Relaxed crystal structures

LuNi7O12 (Im-3), relaxed in r2SCAN:
{"group": "Im-3", "cell": {"a": 7.133}, "sites": [["Lu", "2a", 0, 0, 0], ["Ni", "6b", 0, 0.5, 0.5], ["Ni", "8c", 0.25, 0.25, 0.25], ["O", "24g", 0, 0.1737, 0.3065]]}

LuNiO3 (Pnma), relaxed in r2SCAN:
{"group": "Pbnm", "cell": {"a": 5.085, "b": 5.496, "c": 7.292}, "sites": [["Lu", "4c", 0.9772, 0.0801, 0.25], ["Ni", "4b", 0.5, 0, 0], ["O", "4c", 0.111, 0.4657, 0.25], ["O", "8d", 0.6914, 0.308, 0.0543]]}

Ni6SbO8 (Fm-3m), relaxed in r2SCAN:
{"group": "Fm-3m", "cell": {"a": 8.494}, "sites": [["Sb", "4a", 0, 0, 0], ["Ni", "24d", 0, 0.25, 0.25], ["O", "8c", 0.25, 0.25, 0.25], ["O", "24e", 0.2338, 0, 0]]}

BiNi6O8 (Fm-3m), relaxed in r2SCAN:
{"group": "Fm-3m", "cell": {"a": 8.513}, "sites": [["Bi", "4a", 0, 0, 0], ["Ni", "24d", 0, 0.25, 0.25], ["O", "8c", 0.25, 0.25, 0.25], ["O", "24e", 0.2561, 0, 0]]}

Ni11GaGe6O24 (P-3m1), relaxed in r2SCAN:
{"group": "P-3m1", "cell": {"a": 5.81, "c": 14.366}, "sites": [["Ga", "1a", 0, 0, 0], ["Ni", "2d", "1/3", "2/3", 0.6658], ["Ni", "3f", 0.5, 0, 0.5], ["Ni", "6i", 0.8334, 0.1666, 0.1698], ["Ge", "2c", 0, 0, 0.376], ["Ge", "2d", "1/3", "2/3", 0.0388], ["Ge", "2d", "1/3", "2/3", 0.2935], ["O", "2c", 0, 0, 0.2516], ["O", "2d", "1/3", "2/3", 0.9148], ["O", "2d", "1/3", "2/3", 0.4173], ["O", "6i", 0.1628, 0.8372, 0.081], ["O", "6i", 0.8329, 0.1671, 0.417], ["O", "6i", 0.5003, 0.4997, 0.7492]]}

Ni11GaGe4Si2O24 (P-3m1), relaxed in r2SCAN:
{"group": "P-3m1", "cell": {"a": 5.753, "c": 14.318}, "sites": [["Ga", "1a", 0, 0, 0], ["Ni", "2d", "1/3", "2/3", 0.6675], ["Ni", "3f", 0.5, 0, 0.5], ["Ni", "6i", 0.8325, 0.1675, 0.1659], ["Ge", "2c", 0, 0, 0.3734], ["Si", "2d", "1/3", "2/3", 0.0381], ["Ge", "2d", "1/3", "2/3", 0.2917], ["O", "2c", 0, 0, 0.2478], ["O", "2d", "1/3", "2/3", 0.9238], ["O", "2d", "1/3", "2/3", 0.4156], ["O", "6i", 0.1735, 0.8265, 0.0764], ["O", "6i", 0.8326, 0.1674, 0.4156], ["O", "6i", 0.4994, 0.5006, 0.7524]]}

Ni8Ge3O12(AsO4) (Pm), relaxed in r2SCAN:
{"group": "Pm", "cell": {"a": 5.809, "b": 5.84, "c": 8.279, "beta": 91.2}, "sites": [["Ni", "1a", 0, 0, 0], ["Ni", "1a", 0.4951, 0, 0.0017], ["Ni", "1b", 0.0137, 0.5, 0.4924], ["Ni", "1b", 0.5122, 0.5, 0.4997], ["Ni", "2c", 0.2632, 0.2497, 0.7464], ["Ni", "2c", 0.7528, 0.248, 0.2512], ["Ge", "1a", 0.2574, 0, 0.3744], ["Ge", "1a", 0.7572, 0, 0.624], ["Ge", "1b", 0.2524, 0.5, 0.1223], ["As", "1b", 0.7776, 0.5, 0.8817], ["O", "1a", 0.0043, 0, 0.2493], ["O", "1a", 0.009, 0, 0.7511], ["O", "1a", 0.5028, 0, 0.2494], ["O", "1a", 0.5095, 0, 0.7483], ["O", "1b", 0.0033, 0.5, 0.2451], ["O", "1b", 0.0262, 0.5, 0.7295], ["O", "1b", 0.5042, 0.5, 0.2499], ["O", "1b", 0.5257, 0.5, 0.7554], ["O", "2c", 0.2477, 0.2513, 0.9969], ["O", "2c", 0.2627, 0.2499, 0.498], ["O", "2c", 0.7395, 0.2401, 0.0044], ["O", "2c", 0.7585, 0.2493, 0.4987]]}

Ni10Ge2SbO16 (R-3m), relaxed in r2SCAN:
{"group": "R-3m", "cell": {"a": 5.929, "c": 28.754}, "sites": [["Sb", "3a", 0, 0, 0], ["Ni", "3b", 0, 0, 0.5], ["Ni", "9e", 0.5, 0, 0], ["Ni", "18h", 0.1664, 0.8336, 0.0871], ["Ge", "6c", 0, 0, 0.1888], ["O", "6c", 0, 0, 0.1263], ["O", "6c", 0, 0, 0.3758], ["O", "18h", 0.8428, 0.1572, 0.0399], ["O", "18h", 0.5007, 0.4993, 0.1252]]}

Ni10Ge2AsO16 (R-3m), relaxed in r2SCAN:
{"group": "R-3m", "cell": {"a": 5.889, "c": 28.578}, "sites": [["As", "3a", 0, 0, 0], ["Ni", "3b", 0, 0, 0.5], ["Ni", "9e", 0.5, 0, 0], ["Ni", "18h", 0.1651, 0.8349, 0.0858], ["Ge", "6c", 0, 0, 0.1888], ["O", "6c", 0, 0, 0.1262], ["O", "6c", 0, 0, 0.3754], ["O", "18h", 0.8521, 0.1479, 0.0373], ["O", "18h", 0.5006, 0.4994, 0.1245]]}

Ni10Si2AsO16 (R-3m), relaxed in r2SCAN:
{"group": "R-3m", "cell": {"a": 5.834, "c": 28.158}, "sites": [["As", "3a", 0, 0, 0], ["Ni", "3b", 0, 0, 0.5], ["Ni", "9e", 0.5, 0, 0], ["Ni", "18h", 0.1647, 0.8353, 0.088], ["Si", "6c", 0, 0, 0.1889], ["O", "6c", 0, 0, 0.13], ["O", "6c", 0, 0, 0.3773], ["O", "18h", 0.8513, 0.1487, 0.0379], ["O", "18h", 0.5113, 0.4887, 0.1259]]}

ZnNi9Si2AsO16 (R-3m), relaxed in r2SCAN+U:
{"group": "R-3m", "cell": {"a": 5.856, "c": 28.343}, "sites": [["As", "3a", 0, 0, 0], ["Zn", "3b", 0, 0, 0.5], ["Ni", "9e", 0.5, 0, 0], ["Ni", "18h", 0.1641, 0.8359, 0.0875], ["Si", "6c", 0, 0, 0.1888], ["O", "6c", 0, 0, 0.1303], ["O", "6c", 0, 0, 0.3777], ["O", "18h", 0.8521, 0.1479, 0.0378], ["O", "18h", 0.5115, 0.4885, 0.1259]]}

MgNi9Ge2AsO16 (R-3m), relaxed in r2SCAN+U:
{"group": "R-3m", "cell": {"a": 5.908, "c": 28.717}, "sites": [["As", "3a", 0, 0, 0], ["Mg", "3b", 0, 0, 0.5], ["Ni", "9e", 0.5, 0, 0], ["Ni", "18h", 0.1648, 0.8352, 0.0858], ["Ge", "6c", 0, 0, 0.1892], ["O", "6c", 0, 0, 0.1266], ["O", "6c", 0, 0, 0.3757], ["O", "18h", 0.8527, 0.1473, 0.0373], ["O", "18h", 0.5007, 0.4993, 0.1247]]}

Mg4Ni6Ge2AsO16 (R-3m), relaxed in r2SCAN+U:
{"group": "R-3m", "cell": {"a": 5.925, "c": 28.723}, "sites": [["As", "3a", 0, 0, 0], ["Mg", "3b", 0, 0, 0.5], ["Mg", "9e", 0.5, 0, 0], ["Ni", "18h", 0.1648, 0.8352, 0.086], ["Ge", "6c", 0, 0, 0.1891], ["O", "6c", 0, 0, 0.1263], ["O", "6c", 0, 0, 0.374], ["O", "18h", 0.8514, 0.1486, 0.037], ["O", "18h", 0.5006, 0.4994, 0.1246]]}

Mg4Ni6Ge2AsO16 (R3m), relaxed in r2SCAN+U:
{"group": "R3m", "cell": {"a": 5.931, "c": 28.584}, "sites": [["As", "3a", 0, 0, 0], ["Mg", "3a", 0, 0, 0.4985], ["Ni", "9b", 0.5001, 0.4999, -0.0002], ["Ni", "9b", 0.1646, 0.8354, 0.0851], ["Mg", "9b", 0.8344, 0.1656, 0.9145], ["Ge", "3a", 0, 0, 0.1892], ["Ge", "3a", 0, 0, 0.8108], ["O", "3a", 0, 0, 0.1266], ["O", "3a", 0, 0, 0.8733], ["O", "3a", 0, 0, 0.3766], ["O", "3a", 0, 0, 0.6222], ["O", "9b", 0.8542, 0.1458, 0.0379], ["O", "9b", 0.1446, 0.8554, 0.9621], ["O", "9b", 0.5011, 0.4989, 0.1247], ["O", "9b", 0.4983, 0.5017, 0.8756]]}

Mg4Ni6Ge2AsO16 (R3m), relaxed in r2SCAN:
{"group": "R3m", "cell": {"a": 5.912, "c": 28.578}, "sites": [["As", "3a", 0, 0, 0.0001], ["Mg", "3a", 0, 0, 0.498], ["Ni", "9b", 0.4998, 0.5002, 0], ["Ni", "9b", 0.1644, 0.8356, 0.0852], ["Mg", "9b", 0.8343, 0.1657, 0.9145], ["Ge", "3a", 0, 0, 0.189], ["Ge", "3a", 0, 0, 0.811], ["O", "3a", 0, 0, 0.1267], ["O", "3a", 0, 0, 0.8737], ["O", "3a", 0, 0, 0.3758], ["O", "3a", 0, 0, 0.6226], ["O", "9b", 0.8531, 0.1469, 0.0375], ["O", "9b", 0.1454, 0.8546, 0.9623], ["O", "9b", 0.5013, 0.4987, 0.1247], ["O", "9b", 0.4983, 0.5017, 0.8757]]}

Mg4Ni6Ge2AsO16 (C2/m), relaxed in r2SCAN:
{"group": "C2/m", "cell": {"a": 10.275, "b": 5.861, "c": 10.167, "beta": 109.9}, "sites": [["Mg", "2a", 0, 0, 0], ["Mg", "2c", 0, 0, 0.5], ["Ni", "4e", 0.25, 0.25, 0], ["Mg", "4i", 0.2502, 0, 0.745], ["Ni", "8j", 0.0026, 0.2533, 0.2572], ["Ge", "4i", 0.3109, 0, 0.4334], ["As", "2b", 0, 0.5, 0], ["O", "4i", 0.1234, 0, 0.8714], ["O", "4i", 0.1259, 0, 0.3752], ["O", "4i", 0.3726, 0, 0.6201], ["O", "4i", 0.3893, 0, 0.1101], ["O", "8j", 0.1096, 0.2783, 0.1131], ["O", "8j", 0.1279, 0.2509, 0.6262]]}

Mg4Ni6Ge2AsO16 (Cm), relaxed in r2SCAN:
{"group": "Cm", "cell": {"a": 10.214, "b": 5.846, "c": 10.144, "beta": 108.31}, "sites": [["Mg", "2a", 0, 0, 0], ["Mg", "2a", -0.0005, 0, 0.5], ["Mg", "2a", 0.2549, 0, 0.7475], ["Mg", "2a", 0.7441, 0, 0.2504], ["Ni", "4b", 0.2495, 0.2501, -0.0014], ["Ni", "4b", -0.0032, 0.2563, 0.2504], ["Ni", "4b", 1.0016, 0.2519, 0.7476], ["As", "2a", 0.3044, 0, 0.4366], ["Ge", "2a", 0.6895, 0, 0.5661], ["Ge", "2a", 0.4998, 0, -0.0015], ["O", "2a", 0.1262, 0, 0.8721], ["O", "2a", 0.8718, 0, 0.1259], ["O", "2a", 0.1057, 0, 0.3584], ["O", "2a", 0.8745, 0, 0.6239], ["O", "2a", 0.3888, 0, 0.6296], ["O", "2a", 0.6265, 0, 0.38], ["O", "2a", 0.3833, 0, 0.1118], ["O", "2a", 0.616, 0, 0.8847], ["O", "4b", 0.1117, 0.2726, 0.1126], ["O", "4b", 0.888, 0.2715, 0.8852], ["O", "4b", 0.1293, 0.2461, 0.6244], ["O", "4b", 0.8712, 0.2576, 0.3718]]}
